Relaxed structures: Li2Hg2PSb

A uniaxial stress strained Li2Hg2PSb along [1-100]. Positive strain is tensile. The atoms and the rest of the lattice relaxed, so that the only stress is the imposed one.

Li2Hg2PSb (R3m), relaxed in r2SCAN (our DFT code):
{"group": "R3m", "cell": {"a": 4.536, "c": 22.221}, "sites": [["Hg", "3a", 0, 0, 0.2523], ["Hg", "3a", 0, 0, 0.7641], ["Li", "3a", 0, 0, 0.5143], ["Li", "3a", 0, 0, 0.9982], ["P", "3a", 0, 0, 0.8819], ["Sb", "3a", 0, 0, 0.3825]]}

Li2Hg2PSb (R3m), relaxed in HISS+SOC (our DFT code):
{"group": "R3m", "cell": {"a": 4.491, "c": 22.004}, "sites": [["Hg", "3a", 0, 0, 0.2362], ["Hg", "3a", 0, 0, 0.7473], ["Li", "3a", 0, 0, 0.0017], ["Li", "3a", 0, 0, 0.4859], ["P", "3a", 0, 0, 0.1183], ["Sb", "3a", 0, 0, 0.6175]]}

Li2Hg2PSb (R3m), -0.5% uniaxial strain along [1-100], relaxed in r2SCAN (our DFT code):
{"group": "Cm", "cell": {"a": 7.817, "b": 4.545, "c": 7.854, "beta": 109.28}, "sites": [["Hg", "2a", 0.2351, 0, 0.7071], ["Hg", "2a", 0.2475, 0.5, 0.243], ["Li", "2a", 0.0032, 0, 0.0057], ["Li", "2a", 0.4856, 0, 0.4577], ["P", "2a", 0.1177, 0, 0.3542], ["Sb", "2a", 0.1177, 0.5, 0.8527]]}

Li2Hg2PSb (R3m), -0.5% uniaxial strain along [1-100], relaxed in PBEsol (our DFT code):
{"group": "Cm", "cell": {"a": 7.738, "b": 4.499, "c": 7.798, "beta": 109.22}, "sites": [["Hg", "2a", 0.2344, 0, 0.7052], ["Hg", "2a", 0.2477, 0.5, 0.2442], ["Li", "2a", 0.0035, 0, 0.0064], ["Li", "2a", 0.4858, 0, 0.4583], ["P", "2a", 0.1175, 0, 0.3535], ["Sb", "2a", 0.1178, 0.5, 0.8529]]}

Li2Hg2PSb (R3m), -0.5% uniaxial strain along [1-100], relaxed in HSE06 (our DFT code):
{"group": "Cm", "cell": {"a": 7.798, "b": 4.534, "c": 7.835, "beta": 109.28}, "sites": [["Hg", "2a", 0.2354, 0, 0.7078], ["Hg", "2a", 0.2474, 0.5, 0.2424], ["Li", "2a", 0.0028, 0, 0.0046], ["Li", "2a", 0.4858, 0, 0.4587], ["P", "2a", 0.1176, 0, 0.3539], ["Sb", "2a", 0.1178, 0.5, 0.8529]]}

Li2Hg2PSb (R3m), -0.5% uniaxial strain along [1-100], relaxed in HISS+SOC (our DFT code):
{"group": "Cm", "cell": {"a": 7.74, "b": 4.5, "c": 7.777, "beta": 109.29}, "sites": [["Hg", "2a", 0.2354, 0, 0.7082], ["Hg", "2a", 0.2473, 0.5, 0.2417], ["Li", "2a", 0.0029, 0, 0.0052], ["Li", "2a", 0.4858, 0, 0.4581], ["P", "2a", 0.1179, 0, 0.3548], ["Sb", "2a", 0.1176, 0.5, 0.8524]]}

Li2Hg2PSb (R3m), -1% uniaxial strain along [1-100], relaxed in r2SCAN (our DFT code):
{"group": "Cm", "cell": {"a": 7.777, "b": 4.554, "c": 7.852, "beta": 109.08}, "sites": [["Hg", "2a", 0.2343, 0, 0.7067], ["Hg", "2a", 0.2473, 0.5, 0.2428], ["Li", "2a", 0.0046, 0, 0.0059], ["Li", "2a", 0.4854, 0, 0.4581], ["P", "2a", 0.1173, 0, 0.3541], ["Sb", "2a", 0.1179, 0.5, 0.8527]]}

Li2Hg2PSb (R3m), -1% uniaxial strain along [1-100], relaxed in PBEsol (our DFT code):
{"group": "Cm", "cell": {"a": 7.699, "b": 4.509, "c": 7.798, "beta": 109.04}, "sites": [["Hg", "2a", 0.2335, 0, 0.7047], ["Hg", "2a", 0.2472, 0.5, 0.2439], ["Li", "2a", 0.0051, 0, 0.0067], ["Li", "2a", 0.4857, 0, 0.4587], ["P", "2a", 0.1172, 0, 0.3534], ["Sb", "2a", 0.1181, 0.5, 0.8529]]}

Li2Hg2PSb (R3m), -1% uniaxial strain along [1-100], relaxed in HSE06 (our DFT code):
{"group": "Cm", "cell": {"a": 7.759, "b": 4.543, "c": 7.833, "beta": 109.1}, "sites": [["Hg", "2a", 0.2346, 0, 0.7074], ["Hg", "2a", 0.2472, 0.5, 0.2422], ["Li", "2a", 0.0041, 0, 0.0048], ["Li", "2a", 0.4856, 0, 0.4591], ["P", "2a", 0.1173, 0, 0.3539], ["Sb", "2a", 0.118, 0.5, 0.853]]}

Li2Hg2PSb (R3m), -1% uniaxial strain along [1-100], relaxed in HISS+SOC (our DFT code):
{"group": "Cm", "cell": {"a": 7.702, "b": 4.508, "c": 7.775, "beta": 109.1}, "sites": [["Hg", "2a", 0.2346, 0, 0.7078], ["Hg", "2a", 0.2472, 0.5, 0.2415], ["Li", "2a", 0.0041, 0, 0.0053], ["Li", "2a", 0.4856, 0, 0.4586], ["P", "2a", 0.1176, 0, 0.3547], ["Sb", "2a", 0.1177, 0.5, 0.8525]]}

Li2Hg2PSb (R3m), -1.5% uniaxial strain along [1-100], relaxed in r2SCAN (our DFT code):
{"group": "Cm", "cell": {"a": 7.738, "b": 4.564, "c": 7.85, "beta": 108.88}, "sites": [["Hg", "2a", 0.2335, 0, 0.7062], ["Hg", "2a", 0.2469, 0.5, 0.2426], ["Li", "2a", 0.006, 0, 0.0062], ["Li", "2a", 0.4853, 0, 0.4585], ["P", "2a", 0.117, 0, 0.3541], ["Sb", "2a", 0.1181, 0.5, 0.8528]]}

Li2Hg2PSb (R3m), -1.5% uniaxial strain along [1-100], relaxed in PBEsol (our DFT code):
{"group": "Cm", "cell": {"a": 7.66, "b": 4.52, "c": 7.797, "beta": 108.85}, "sites": [["Hg", "2a", 0.2326, 0, 0.7042], ["Hg", "2a", 0.2467, 0.5, 0.2437], ["Li", "2a", 0.0067, 0, 0.007], ["Li", "2a", 0.4855, 0, 0.4591], ["P", "2a", 0.117, 0, 0.3534], ["Sb", "2a", 0.1184, 0.5, 0.853]]}

Li2Hg2PSb (R3m), -1.5% uniaxial strain along [1-100], relaxed in HSE06 (our DFT code):
{"group": "Cm", "cell": {"a": 7.72, "b": 4.552, "c": 7.831, "beta": 108.91}, "sites": [["Hg", "2a", 0.2338, 0, 0.707], ["Hg", "2a", 0.2469, 0.5, 0.242], ["Li", "2a", 0.0055, 0, 0.005], ["Li", "2a", 0.4853, 0, 0.4594], ["P", "2a", 0.117, 0, 0.3539], ["Sb", "2a", 0.1183, 0.5, 0.8531]]}

Li2Hg2PSb (R3m), -1.5% uniaxial strain along [1-100], relaxed in HISS+SOC (our DFT code):
{"group": "Cm", "cell": {"a": 7.663, "b": 4.516, "c": 7.775, "beta": 108.92}, "sites": [["Hg", "2a", 0.2338, 0, 0.7073], ["Hg", "2a", 0.247, 0.5, 0.2412], ["Li", "2a", 0.0054, 0, 0.0056], ["Li", "2a", 0.4855, 0, 0.459], ["P", "2a", 0.1173, 0, 0.3546], ["Sb", "2a", 0.1179, 0.5, 0.8526]]}

Li2Hg2PSb (R3m), -1.5% uniaxial strain along [1-100], relaxed in LDA (SIESTA):
{"group": "Cm", "cell": {"a": 7.583, "b": 4.476, "c": 7.717, "beta": 108.72}, "sites": [["Hg", "2a", 0.2327, 0, 0.7042], ["Hg", "2a", 0.2465, 0.5, 0.2437], ["Li", "2a", 0.0065, 0, 0.0053], ["Li", "2a", 0.4861, 0, 0.4609], ["P", "2a", 0.1164, 0, 0.3523], ["Sb", "2a", 0.1186, 0.5, 0.8539]]}

Li2Hg2PSb (R3m), -1.5% uniaxial strain along [1-100], other dimensions held, relaxed in r2SCAN (our DFT code):
{"group": "Cm", "cell": {"a": 7.738, "b": 4.536, "c": 7.844, "beta": 109.2}, "sites": [["Hg", "2a", 0.2338, 0, 0.7059], ["Hg", "2a", 0.2469, 0.5, 0.2429], ["Li", "2a", 0.005, 0, 0.0058], ["Li", "2a", 0.4858, 0, 0.4589], ["P", "2a", 0.1172, 0, 0.3538], ["Sb", "2a", 0.1182, 0.5, 0.853]]}

Li2Hg2PSb (R3m), -1.5% uniaxial strain along [1-100], other dimensions held, relaxed in PBEsol (our DFT code):
{"group": "Cm", "cell": {"a": 7.66, "b": 4.49, "c": 7.787, "beta": 109.14}, "sites": [["Hg", "2a", 0.233, 0, 0.7039], ["Hg", "2a", 0.2468, 0.5, 0.244], ["Li", "2a", 0.0055, 0, 0.0065], ["Li", "2a", 0.486, 0, 0.4596], ["P", "2a", 0.117, 0, 0.353], ["Sb", "2a", 0.1184, 0.5, 0.8532]]}

Li2Hg2PSb (R3m), -1.5% uniaxial strain along [1-100], other dimensions held, relaxed in HSE06 (our DFT code):
{"group": "Cm", "cell": {"a": 7.72, "b": 4.525, "c": 7.824, "beta": 109.2}, "sites": [["Hg", "2a", 0.2341, 0, 0.7067], ["Hg", "2a", 0.2469, 0.5, 0.2423], ["Li", "2a", 0.0045, 0, 0.0046], ["Li", "2a", 0.4859, 0, 0.4598], ["P", "2a", 0.1172, 0, 0.3536], ["Sb", "2a", 0.1183, 0.5, 0.8533]]}

Li2Hg2PSb (R3m), -1.5% uniaxial strain along [1-100], other dimensions held, relaxed in HISS+SOC (our DFT code):
{"group": "Cm", "cell": {"a": 7.663, "b": 4.491, "c": 7.767, "beta": 109.2}, "sites": [["Hg", "2a", 0.234, 0, 0.7071], ["Hg", "2a", 0.2469, 0.5, 0.2415], ["Li", "2a", 0.0045, 0, 0.0053], ["Li", "2a", 0.486, 0, 0.4593], ["P", "2a", 0.1175, 0, 0.3544], ["Sb", "2a", 0.1179, 0.5, 0.8527]]}
